Relaxed structures from a DFT study of these cases:
- an O vacancy with added 2 F near the interface of amorphous Al2O3 on amorphous InGaZn4O7
- an O vacancy near the interface of amorphous Al2O3 on amorphous InGaZn4O7

They can include metastable forms and reference structures, such as a clean host or a free molecule. Learned potentials proposed many of the starting structures, and made any amorphous part.

A periodic cell (Al52F2Ga11In11O154Zn44), relaxed in r2SCAN:
274
Lattice="11 0 0 0 11 0 0 0 25.5228" pbc="T T T"
Al 3.617 1.355 0.051
Zn 3.55 4.386 0.06
Zn 0.546 1.324 0.222
O 5.503 3.884 0.181
O 8.56 7.757 0.179
Al 10.677 4.571 0.355
Zn 2.236 6.98 0.403
Zn 5.084 8.641 0.39
Ga 6.642 0.504 0.517
Zn 10.512 7.904 0.456
O 7 9.733 0.585
In 7.562 5.817 0.68
O 3.205 8.85 0.801
Zn 8.614 2.304 1.439
O 2.982 5.597 1.447
O 6.005 7.199 1.434
O 3.942 1.877 1.707
O 10.415 1.55 1.844
O 6.869 1.365 2.126
O 7.75 3.981 2.072
O 10.843 4.464 2.144
O 0.868 7.598 2.086
In 7.74 8.451 2.128
In 5.69 3.192 2.287
Zn 4.458 6.512 2.389
Zn 1.343 5.691 2.587
O 8.688 6.595 2.566
Zn 2.355 8.897 2.647
Zn 10.719 10.887 2.814
O 9.532 9.357 2.959
O 1.666 10.678 3.02
Ga 3.04 0.946 3.052
Zn 0.329 2.769 3.173
O 4.863 4.873 3.334
Zn 10.475 7.673 3.53
In 8.937 4.812 3.646
O 3.788 7.899 3.622
O 6.943 9.574 3.664
Zn 6.315 0.607 3.846
O 2.156 2.43 3.802
O 4.406 10.97 3.795
O 5.476 2.499 4.389
O 1.94 5.452 4.445
Zn 5.246 8.954 4.449
Ga 8.642 10.008 4.614
O 10.192 3.354 4.709
In 3.417 3.837 4.68
O 10.276 0.154 4.799
Zn 5.725 5.755 4.848
O 0.92 8.356 4.829
O 9.949 6.29 5.039
Zn 2.6 7.282 5.074
O 7.553 5.011 5.273
Zn 1.003 10.3 5.254
O 7.661 0.432 5.36
O 6.35 7.389 5.577
Zn 4.317 0.573 5.659
In 0.372 4.811 5.753
O 8.925 8.628 5.802
Zn 9.438 1.575 5.912
Ga 8.122 6.852 5.918
O 2.466 0.259 6.124
O 4.646 4.654 6.1
In 6.46 3.234 6.182
O 5.014 9.767 6.206
O 1.85 3.583 6.645
In 10.757 7.933 6.599
O 3.281 7.701 6.818
Zn 6.625 10.805 6.914
O 5.404 1.467 7.02
Zn 1.56 1.649 6.997
O 8.222 2.471 7.146
Zn 5.391 8.167 7.263
Zn 2.927 9.613 7.318
O 0.582 6.154 7.424
O 0.824 9.508 7.377
O 10.74 1.488 7.564
O 8.733 6.874 7.733
Zn 4.693 5.125 7.978
O 6.27 4.055 8.194
Zn 2.365 6.783 8.207
O 6.724 9.588 8.402
Zn 9.751 2.858 8.54
Ga 2.001 3.816 8.512
O 5.593 6.759 8.549
Zn 4.293 1.194 8.585
Zn 0.091 10.829 8.565
O 2.588 2.093 8.843
Zn 7.051 2.399 8.808
Zn 7.31 5.62 8.86
Zn 10.248 5.718 8.93
O 3.871 10.295 8.896
O 3.126 5.11 9.12
In 8.308 8.492 9.151
O 8.812 4.452 9.328
O 0.418 3.992 9.404
O 9.536 10.122 9.589
O 5.773 1.411 9.906
O 2.366 7.671 9.854
O 8.63 2.037 10.098
Zn 5.631 10.244 10.104
O 10.428 7.159 10.206
O 1.19 10.939 10.193
O 7.52 7.044 10.422
Zn 5.511 7.26 10.412
In 2.838 9.58 10.635
Ga 8.539 0.314 10.703
In 2.213 1.648 10.938
Ga 1.065 7.197 11.032
Ga 8.463 3.708 11.102
Zn 3.488 5.067 11.192
O 7.202 10.246 11.239
O 6.647 3.899 11.341
O 4.715 8.795 11.261
Zn 10.806 9.921 11.296
Ga 5.436 2.414 11.424
O 3.723 3.163 11.441
Zn 0.402 4.337 11.37
O 3.779 0.364 11.634
Zn 8.98 6.961 11.726
O 9.635 4.998 11.808
O 4.917 6.112 11.955
O 1.167 8.741 11.998
O 9.704 0.28 12.127
O 0.724 2.581 12.108
O 1.674 5.709 12.072
O 9.339 8.649 12.626
Zn 6.465 5.292 12.754
F 1.697 0.053 12.943
O 8.681 2.793 12.946
Ga 10.231 1.779 12.962
Zn 4.649 7.798 12.994
Zn 7.685 9.601 12.997
O 5.857 1.782 13.141
Al 3.372 0.279 13.345
O 7.994 6.226 13.622
Zn 10.96 8.685 13.641
Zn 9.651 5.25 13.766
O 2.925 7.465 13.902
Al 1.832 6.061 13.978
Ga 7.274 2.522 14.098
F 2.871 4.527 14.138
O 6.255 8.34 14.077
O 3.135 1.76 14.187
Zn 1.452 2.643 14.16
Zn 4.571 2.959 14.151
O 0.154 6.815 14.207
O 6.254 4.135 14.386
O 10.988 4.088 14.388
O 4.022 9.956 14.374
O 10.958 1.372 14.55
O 7.178 10.611 14.612
Al 7.522 7.349 14.94
O 1.135 9.581 14.948
Al 2.742 8.819 14.998
Al 5.682 9.813 15.207
Al 0.295 0.029 15.577
O 7.843 1.902 15.773
O 8.958 7.889 15.847
O 1.691 5.84 15.882
Al 8.075 0.173 15.985
Al 5.916 4.845 16.049
O 4.315 5.709 16.04
Al 0.143 6.77 16.006
O 9.674 10.445 16.015
Al 10.94 3.965 16.129
O 1.629 3.234 16.238
O 4.572 3.258 16.16
Al 3.019 4.435 16.232
O 6.774 6.438 16.232
O 5.295 0.207 16.528
O 10.076 5.516 16.6
O 3.096 8.306 16.631
O 6.175 8.908 16.683
O 0.928 0.553 17.049
O 7.411 4.212 16.966
Al 9.69 8.97 16.987
Al 4.858 1.806 17.14
O 0.282 8.165 17.118
O 9.949 3.014 17.188
Al 1.642 2.002 17.532
Al 8.033 2.61 17.465
Al 3.548 6.538 17.473
Al 8.563 5.409 17.557
O 7.684 10.951 17.725
Al 6.414 7.49 17.794
Al 1.857 8.623 17.897
O 3.301 1.552 17.964
O 3.073 4.77 17.98
Al 6.024 10.241 17.954
O 6.202 2.371 18.198
O 5.041 6.573 18.477
O 7.78 6.631 18.576
O 2.411 7.181 18.675
O 9.471 9.434 18.689
O 2.209 10.039 18.842
O 1.121 2.962 18.916
O 8.86 1.885 18.962
Al 10.235 3.104 19.063
O 9.155 4.578 19.102
O 5.995 8.838 19.099
Al 8.918 0.133 19.205
O 5.079 0.147 19.314
Al 3.319 0.344 19.259
Al 2.518 4.198 19.533
Al 5.762 3.106 19.721
O 3.961 3.115 20.115
O 6.461 4.701 20.071
O 1.122 5.301 20.093
Al 5.194 5.932 20.116
O 0.727 8.42 20.142
Al 9.995 8.506 20.076
Al 8.18 5.633 20.165
O 10.676 0.256 20.273
Al 2.014 6.96 20.374
Al 1.172 10.155 20.439
O 9.35 6.987 20.483
Al 5.047 8.642 20.585
O 7.768 10.848 20.559
O 3.568 5.577 20.663
Al 6.105 0.343 20.841
O 2.448 0.422 20.801
O 10.523 3.032 20.917
O 3.316 8.335 21
O 5.925 2.067 21.144
O 5.859 7.16 21.215
Al 0.545 4.363 21.436
Al 10.737 1.44 21.664
O 9.509 9.189 21.653
O 5.306 9.995 21.662
Al 4.284 2.626 21.852
O 2.17 3.77 22.044
O 8.36 5.552 22.038
O 1.828 6.649 22.167
Al 9.027 7.298 22.207
Al 8.41 10.502 22.233
O 0.953 10.061 22.374
O 9.235 1.146 22.534
Al 3.278 5.33 22.532
Al 2.35 0.32 22.595
O 3.969 1.146 22.772
O 4.713 4.08 22.824
Al 2.977 8.072 22.776
O 1.063 1.618 22.931
O 6.844 0.32 23.018
O 10.768 4.808 22.977
O 7.632 7.935 23.028
Al 5.973 7.217 23.108
O 4.209 6.821 23.182
O 10.436 7.496 23.29
O 7.54 3.378 23.41
Al 8.937 4.584 23.357
Al 10.617 9.312 23.394
Al 5.076 10.571 23.394
O 3.26 9.848 23.502
Al 7.9 1.662 23.569
Al 0.815 6.356 23.683
Al 1.637 3.257 23.778
O 8.968 9.955 23.904
Al 6.03 4.214 24.02
O 2.266 5.083 24.1
O 5.749 8.869 24.103
O 6.535 5.875 24.227
O 1.94 7.865 24.253
Al 7.703 8.897 24.566
O 3.025 2.736 24.751
Al 2.12 9.573 25.03
O 5.046 0.419 25.093
O 0.393 3.151 25.117
O 9.065 4.727 25.14
O 0.296 9.541 25.105
O 8.021 1.478 25.293
O 0.333 6.141 25.442
O 2.172 0.328 25.504

A periodic cell (Al52F2Ga11In11O154Zn44), relaxed in r2SCAN:
274
Lattice="11 0 0 0 11 0 0 0 25.5228" pbc="T T T"
Al 3.616 1.349 0.052
Zn 3.548 4.385 0.055
Zn 0.55 1.327 0.213
O 5.503 3.884 0.179
O 8.562 7.75 0.174
Al 10.68 4.572 0.35
Zn 2.235 6.98 0.4
Zn 5.086 8.636 0.389
Ga 6.64 0.498 0.52
Zn 10.513 7.903 0.456
O 7.001 9.727 0.578
In 7.564 5.813 0.68
O 3.206 8.848 0.794
Zn 8.613 2.298 1.435
O 2.982 5.597 1.441
O 6.006 7.196 1.431
O 3.942 1.871 1.709
O 10.42 1.553 1.835
O 6.865 1.364 2.125
O 7.754 3.978 2.07
O 10.85 4.466 2.14
O 0.874 7.602 2.092
In 7.747 8.451 2.122
In 5.693 3.193 2.281
Zn 4.454 6.518 2.384
Zn 1.346 5.695 2.588
O 8.682 6.593 2.56
Zn 2.364 8.907 2.639
Zn 10.735 10.889 2.802
O 9.545 9.361 2.94
O 1.677 10.683 3.022
Ga 3.047 0.953 3.068
Zn 0.331 2.769 3.167
O 4.857 4.876 3.322
Zn 10.485 7.688 3.538
In 8.942 4.815 3.641
O 3.797 7.913 3.617
O 6.953 9.597 3.639
O 2.156 2.434 3.813
O 4.401 10.986 3.835
Zn 6.304 0.63 3.863
O 5.49 2.519 4.382
O 1.952 5.468 4.447
Zn 5.274 8.953 4.437
Ga 8.647 10.025 4.588
O 10.196 3.359 4.704
In 3.422 3.844 4.678
O 10.282 0.17 4.781
Zn 5.732 5.75 4.824
O 0.915 8.37 4.852
O 9.959 6.294 5.027
Zn 2.601 7.311 5.068
O 7.679 0.45 5.348
O 7.561 5.022 5.271
Zn 0.986 10.311 5.276
O 6.342 7.386 5.548
Zn 4.307 0.505 5.723
In 0.377 4.82 5.743
O 8.918 8.632 5.761
Zn 9.44 1.595 5.894
Ga 8.114 6.868 5.903
O 4.651 4.665 6.096
O 2.45 0.238 6.186
In 6.459 3.246 6.173
O 5.125 9.771 6.196
O 1.849 3.595 6.644
In 10.731 7.926 6.604
O 3.266 7.769 6.814
Zn 6.686 10.805 6.921
O 5.425 1.466 7.039
Zn 1.549 1.665 7.014
O 8.213 2.487 7.128
Zn 5.358 8.172 7.236
O 0.586 6.153 7.427
O 0.722 9.542 7.4
Zn 2.782 9.607 7.444
O 10.725 1.516 7.562
O 8.758 6.903 7.713
Zn 4.702 5.124 7.977
O 6.267 4.047 8.207
Zn 2.376 6.789 8.184
O 6.802 9.623 8.442
Zn 9.716 2.881 8.529
Ga 1.985 3.862 8.508
O 5.604 6.776 8.516
Zn 4.256 1.206 8.567
Zn 0.013 10.872 8.609
O 2.58 2.141 8.849
Zn 7 2.34 8.767
Zn 7.31 5.641 8.844
Zn 10.262 5.715 8.943
O 3.867 10.323 8.905
O 3.127 5.157 9.103
In 8.402 8.508 9.176
O 8.802 4.485 9.337
O 0.419 4.012 9.43
O 2.268 7.851 9.728
O 9.516 10.181 9.71
O 5.694 1.41 9.936
O 8.576 2.046 10.032
Zn 5.716 10.239 10.057
O 10.37 7.182 10.209
O 1.165 10.998 10.201
O 7.531 7.078 10.411
Zn 5.543 7.321 10.37
In 2.845 9.645 10.669
Ga 8.546 0.411 10.861
In 2.115 1.729 10.922
Ga 1.039 7.329 10.959
Ga 8.405 3.685 11.075
Zn 3.491 5.133 11.192
O 4.747 8.865 11.23
O 6.577 3.947 11.318
Ga 5.396 2.507 11.374
Zn 0.428 4.402 11.417
Zn 10.8 10.039 11.382
O 7.157 10.391 11.368
O 3.674 3.197 11.452
O 3.433 0.344 11.818
Zn 8.955 6.933 11.754
O 9.602 4.915 11.864
O 1.716 5.854 11.905
O 4.961 6.177 11.886
O 1.174 8.84 12.005
O 0.643 2.601 12.134
O 9.763 0.394 12.234
O 9.371 8.637 12.642
O 8.317 2.486 12.705
Zn 6.451 5.323 12.758
Zn 4.695 7.837 12.955
Zn 7.737 9.588 13.021
O 5.607 1.669 13.14
Ga 10.076 2.003 13.156
Al 4.12 0.541 13.39
O 7.972 6.253 13.591
Zn 10.993 8.611 13.662
F 3.42 4.881 13.826
Zn 9.662 5.286 13.82
O 2.957 7.554 13.835
F 1.123 4.442 13.871
Al 1.97 6.043 13.897
Zn 1.555 2.498 14.056
Ga 7.175 2.453 14.119
Zn 4.429 3.192 14.122
O 6.282 8.325 14.102
O 0.192 6.736 14.234
O 3.21 1.709 14.273
O 4.193 10.015 14.339
O 0.135 1.263 14.45
O 6.24 4.084 14.375
O 9.891 3.53 14.496
O 7.195 10.617 14.616
O 1.224 9.647 14.822
Al 7.533 7.325 14.95
Al 2.833 8.918 14.918
Al 5.756 9.756 15.249
Al 0.342 10.992 15.564
O 7.765 1.864 15.785
O 1.894 5.882 15.867
O 8.952 7.849 15.864
Al 8.112 0.155 15.988
Al 10.688 3.692 16.03
Al 0.291 6.642 16.033
O 9.707 10.408 15.978
Al 5.95 4.807 16.072
O 4.368 5.65 16.112
O 4.515 3.228 16.157
O 1.505 3.253 16.181
O 6.797 6.398 16.232
Al 2.995 4.416 16.323
O 5.305 0.166 16.557
O 10.159 5.387 16.558
O 3.161 8.385 16.57
O 6.29 8.9 16.714
O 7.432 4.168 16.992
O 0.34 8.136 17.042
Al 9.732 8.926 16.962
O 0.918 0.535 17.051
Al 4.821 1.772 17.12
O 9.879 2.83 17.275
Al 1.598 2.011 17.519
Al 7.967 2.528 17.524
Al 8.609 5.371 17.539
Al 3.565 6.531 17.46
O 7.72 0.001 17.736
Al 6.451 7.469 17.807
Al 1.912 8.654 17.823
O 3.267 1.549 17.949
O 3.062 4.752 18.036
Al 6.062 10.242 17.981
O 6.151 2.355 18.187
O 5.047 6.593 18.489
O 7.816 6.599 18.557
O 2.418 7.205 18.631
O 9.497 9.424 18.662
O 2.209 10.036 18.834
O 1.098 2.944 18.928
O 8.761 1.903 19.109
Al 10.201 3.062 19.11
O 9.201 4.581 19.096
O 6.028 8.834 19.11
Al 8.932 0.135 19.237
O 5.076 0.139 19.323
Al 3.314 0.348 19.255
Al 2.504 4.172 19.581
Al 5.754 3.089 19.722
O 3.958 3.084 20.133
O 6.464 4.685 20.053
O 1.116 5.311 20.088
Al 5.197 5.918 20.114
Al 9.998 8.501 20.068
Al 8.196 5.619 20.151
O 0.727 8.411 20.151
O 10.671 0.258 20.263
Al 2.011 6.968 20.346
Al 1.173 10.146 20.428
O 9.347 6.986 20.478
Al 5.055 8.629 20.58
O 7.76 10.796 20.563
O 3.57 5.562 20.659
O 2.443 0.414 20.797
Al 6.108 0.327 20.856
O 10.521 3.031 20.948
O 3.32 8.323 20.983
O 5.941 2.055 21.146
O 5.863 7.145 21.212
Al 0.528 4.385 21.437
O 9.518 9.184 21.649
Al 10.741 1.431 21.676
O 5.301 9.977 21.666
Al 4.31 2.606 21.861
O 2.152 3.78 22.028
O 8.361 5.542 22.027
O 1.83 6.648 22.154
Al 9.028 7.293 22.2
Al 8.406 10.482 22.236
O 0.946 10.067 22.367
O 9.233 1.127 22.533
Al 3.274 5.326 22.523
Al 2.352 0.312 22.591
O 3.974 1.131 22.771
O 4.713 4.07 22.823
Al 2.978 8.061 22.763
O 1.071 1.614 22.933
O 6.84 0.311 23.012
O 10.762 4.822 22.981
O 7.633 7.933 23.019
Al 5.975 7.209 23.102
O 4.21 6.813 23.175
O 10.435 7.493 23.286
O 7.54 3.371 23.409
Al 8.933 4.584 23.357
Al 10.617 9.307 23.389
Al 5.073 10.556 23.396
O 3.257 9.838 23.493
Al 7.899 1.653 23.564
Al 0.817 6.357 23.677
Al 1.642 3.255 23.769
O 8.967 9.945 23.903
Al 6.031 4.21 24.019
O 2.267 5.078 24.092
O 5.748 8.858 24.101
O 6.543 5.869 24.219
O 1.942 7.859 24.244
Al 7.702 8.888 24.563
O 3.028 2.731 24.746
Al 2.12 9.568 25.022
O 5.043 0.409 25.093
O 0.396 3.154 25.108
O 9.066 4.724 25.139
O 0.297 9.534 25.1
O 8.018 1.47 25.289
O 0.336 6.143 25.44
O 2.171 0.323 25.495

A periodic cell (Al52F2Ga11In11O154Zn44), relaxed in r2SCAN:
274
Lattice="11 0 0 0 11 0 0 0 25.5228" pbc="T T T"
Al 3.622 1.352 0.051
Zn 3.561 4.388 0.052
Zn 0.553 1.325 0.216
O 5.51 3.879 0.181
O 8.572 7.761 0.184
Al 10.683 4.577 0.346
Zn 2.261 6.962 0.374
Zn 10.526 7.902 0.446
Zn 5.094 8.64 0.378
Ga 6.655 0.505 0.514
O 7.019 9.736 0.584
In 7.573 5.823 0.668
O 3.213 8.843 0.797
Zn 8.623 2.309 1.437
O 2.992 5.597 1.449
O 6.013 7.202 1.436
O 3.947 1.871 1.712
O 10.424 1.55 1.848
O 6.877 1.365 2.128
O 7.756 3.986 2.068
O 10.846 4.469 2.14
O 0.868 7.599 2.093
In 7.747 8.458 2.129
In 5.697 3.189 2.281
Zn 4.466 6.515 2.386
Zn 1.348 5.697 2.58
O 8.695 6.602 2.576
Zn 2.358 8.893 2.631
Zn 10.713 10.893 2.821
O 9.534 9.36 2.983
O 1.667 10.673 3.045
Ga 3.044 0.945 3.056
Zn 0.331 2.778 3.171
O 4.864 4.87 3.332
Zn 10.476 7.669 3.524
In 8.937 4.814 3.644
O 3.789 7.899 3.625
O 6.947 9.576 3.673
O 2.156 2.426 3.812
O 4.405 10.973 3.813
Zn 6.318 0.611 3.851
O 5.485 2.498 4.393
O 1.938 5.454 4.449
Zn 5.246 8.958 4.444
Ga 8.644 10.003 4.633
O 10.193 3.362 4.71
In 3.419 3.841 4.67
O 10.276 0.158 4.816
Zn 5.731 5.745 4.842
O 0.919 8.364 4.84
O 9.942 6.302 5.05
Zn 2.6 7.287 5.073
Zn 1.02 10.313 5.228
O 7.554 5.001 5.279
O 7.66 0.429 5.378
O 6.35 7.379 5.572
Zn 4.309 0.555 5.68
In 0.366 4.82 5.758
O 8.91 8.633 5.846
Zn 9.431 1.572 5.933
Ga 8.121 6.843 5.926
O 4.645 4.646 6.102
O 2.455 0.262 6.154
In 6.454 3.229 6.188
O 5.018 9.755 6.213
In 10.761 7.946 6.598
O 1.824 3.588 6.669
O 3.261 7.706 6.83
Zn 6.623 10.78 6.915
O 5.403 1.454 7.045
Zn 1.529 1.653 7.009
O 8.212 2.48 7.162
Zn 5.36 8.136 7.242
O 0.561 6.161 7.438
O 0.802 9.514 7.416
Zn 2.878 9.607 7.357
O 10.716 1.496 7.599
O 8.706 6.827 7.747
Zn 4.674 5.107 7.981
O 6.245 4.028 8.224
Zn 2.344 6.786 8.22
O 6.725 9.57 8.412
Ga 1.966 3.829 8.533
O 5.584 6.742 8.537
Zn 4.243 1.187 8.577
Zn 9.72 2.864 8.576
Zn 0.058 10.833 8.602
Zn 7.011 2.352 8.802
O 2.554 2.103 8.866
Zn 7.296 5.593 8.869
O 3.831 10.302 8.923
Zn 10.237 5.711 8.952
O 3.11 5.119 9.127
In 8.307 8.445 9.147
O 0.4 4.017 9.45
O 8.796 4.45 9.4
O 9.484 10.102 9.601
O 5.702 1.386 9.931
O 2.312 7.697 9.854
Zn 5.64 10.188 10.05
O 8.57 2.023 10.103
O 1.118 10.947 10.248
O 10.381 7.141 10.253
O 7.499 7.029 10.437
Zn 5.497 7.247 10.396
Ga 8.493 0.303 10.717
In 2.796 9.583 10.671
In 2.13 1.678 10.945
Ga 1.026 7.245 11.055
Ga 8.437 3.678 11.156
Zn 3.442 5.104 11.199
O 4.713 8.808 11.219
Zn 10.707 9.855 11.31
O 7.138 10.285 11.299
Ga 5.388 2.473 11.373
O 3.681 3.177 11.439
O 6.612 3.87 11.387
Zn 0.353 4.386 11.442
O 3.476 0.295 11.767
Zn 8.934 6.903 11.782
O 9.578 4.942 11.948
O 4.91 6.113 11.945
O 1.153 8.798 12.029
O 9.665 0.26 12.132
O 0.636 2.584 12.082
O 1.656 5.768 12.069
O 9.366 8.625 12.625
Zn 6.458 5.305 12.766
O 8.527 2.649 12.943
Ga 10.16 1.781 12.957
Zn 4.712 7.841 12.957
Zn 7.735 9.597 13.018
O 5.615 1.619 13.138
Al 4.054 0.553 13.376
O 7.944 6.259 13.612
Zn 10.956 8.65 13.718
O 2.99 7.592 13.831
F 2.949 4.604 13.958
Zn 9.673 5.351 13.968
Al 1.929 6.169 13.969
O 3.085 1.778 14.099
Ga 7.154 2.377 14.13
Zn 4.41 3.155 14.116
O 6.257 8.363 14.091
Zn 1.423 2.691 14.188
O 6.204 4.041 14.332
O 0.24 6.834 14.316
O 0.035 1.311 14.432
O 0.031 4.073 14.449
O 4.164 10.067 14.356
O 7.201 10.653 14.605
O 1.224 9.72 14.789
Al 7.492 7.362 14.947
Al 2.812 8.957 14.921
Al 5.736 9.81 15.244
Al 0.359 0.064 15.55
O 7.825 1.874 15.79
O 1.941 5.906 15.796
O 8.748 8.147 15.844
Al 8.129 0.154 15.998
Al 5.925 4.788 16.029
O 4.391 5.695 16.028
O 9.757 10.505 16.032
O 4.572 3.237 16.146
O 9.699 5.589 16.119
O 1.688 3.238 16.229
Al 10.935 4.013 16.218
Al 0.287 6.559 16.177
Al 3.055 4.439 16.283
O 6.854 6.377 16.256
O 5.342 0.224 16.535
O 3.106 8.393 16.562
O 6.097 8.889 16.711
O 7.337 4.146 16.949
O 1.018 0.558 17.012
Al 9.72 8.992 16.962
O 0.291 8.136 17.051
Al 4.886 1.807 17.157
O 9.936 2.979 17.159
Al 8.407 5.48 17.373
Al 3.571 6.569 17.423
Al 1.688 2.015 17.524
Al 8.052 2.609 17.484
F 0.468 5.232 17.509
O 7.716 10.912 17.725
Al 6.425 7.526 17.828
Al 1.873 8.657 17.835
O 3.336 1.557 17.979
O 3.164 4.786 18.003
Al 6.042 10.247 17.97
O 6.214 2.342 18.233
O 5.036 6.633 18.475
O 7.782 6.654 18.565
O 2.419 7.211 18.621
O 9.538 9.443 18.678
O 2.2 10.044 18.835
O 1.146 2.945 18.919
O 8.887 1.88 18.967
Al 10.246 3.141 19.024
O 9.123 4.587 18.963
O 6.065 8.859 19.132
Al 8.951 0.129 19.209
O 5.081 0.128 19.322
Al 3.323 0.338 19.26
Al 2.529 4.202 19.521
Al 5.762 3.113 19.733
O 6.466 4.711 20.042
O 3.963 3.121 20.126
O 1.159 5.305 20.106
Al 8.214 5.625 20.09
Al 5.206 5.947 20.099
Al 10.022 8.493 20.062
O 0.749 8.411 20.157
O 10.693 0.258 20.283
Al 2.041 6.968 20.344
Al 1.183 10.148 20.441
O 9.381 6.97 20.458
Al 5.074 8.652 20.588
O 7.784 10.86 20.556
O 3.587 5.593 20.661
Al 6.118 0.35 20.838
O 2.464 0.41 20.805
O 10.52 3.064 20.895
O 3.337 8.344 20.985
O 5.923 2.069 21.155
O 5.87 7.164 21.215
Al 0.568 4.368 21.433
Al 10.739 1.467 21.643
O 9.512 9.178 21.636
O 5.323 10.004 21.669
Al 4.277 2.631 21.859
O 8.38 5.535 22
O 2.188 3.769 22.055
O 1.848 6.658 22.157
Al 9.035 7.285 22.179
Al 8.429 10.508 22.223
O 0.971 10.048 22.38
O 9.248 1.157 22.53
Al 3.292 5.342 22.524
Al 2.354 0.32 22.594
O 3.969 1.152 22.786
O 4.72 4.084 22.829
Al 2.986 8.078 22.761
O 1.064 1.624 22.919
O 6.86 0.323 23.026
O 10.789 4.804 22.979
O 7.652 7.914 23.03
Al 5.986 7.215 23.101
O 4.22 6.832 23.186
Al 8.948 4.587 23.338
O 10.442 7.488 23.276
O 7.55 3.38 23.411
Al 10.628 9.302 23.383
Al 5.088 10.578 23.394
O 3.275 9.849 23.504
Al 7.913 1.665 23.568
Al 0.827 6.36 23.668
Al 1.641 3.261 23.776
O 8.982 9.952 23.891
Al 6.04 4.212 24.018
O 2.281 5.093 24.102
O 5.772 8.872 24.101
O 6.542 5.872 24.227
O 1.947 7.869 24.244
Al 7.717 8.894 24.556
O 3.019 2.736 24.763
Al 2.128 9.57 25.023
O 5.055 0.419 25.099
O 0.396 3.151 25.117
O 9.075 4.737 25.127
O 0.302 9.537 25.102
O 8.036 1.481 25.295
O 0.347 6.144 25.437
O 2.178 0.322 25.514
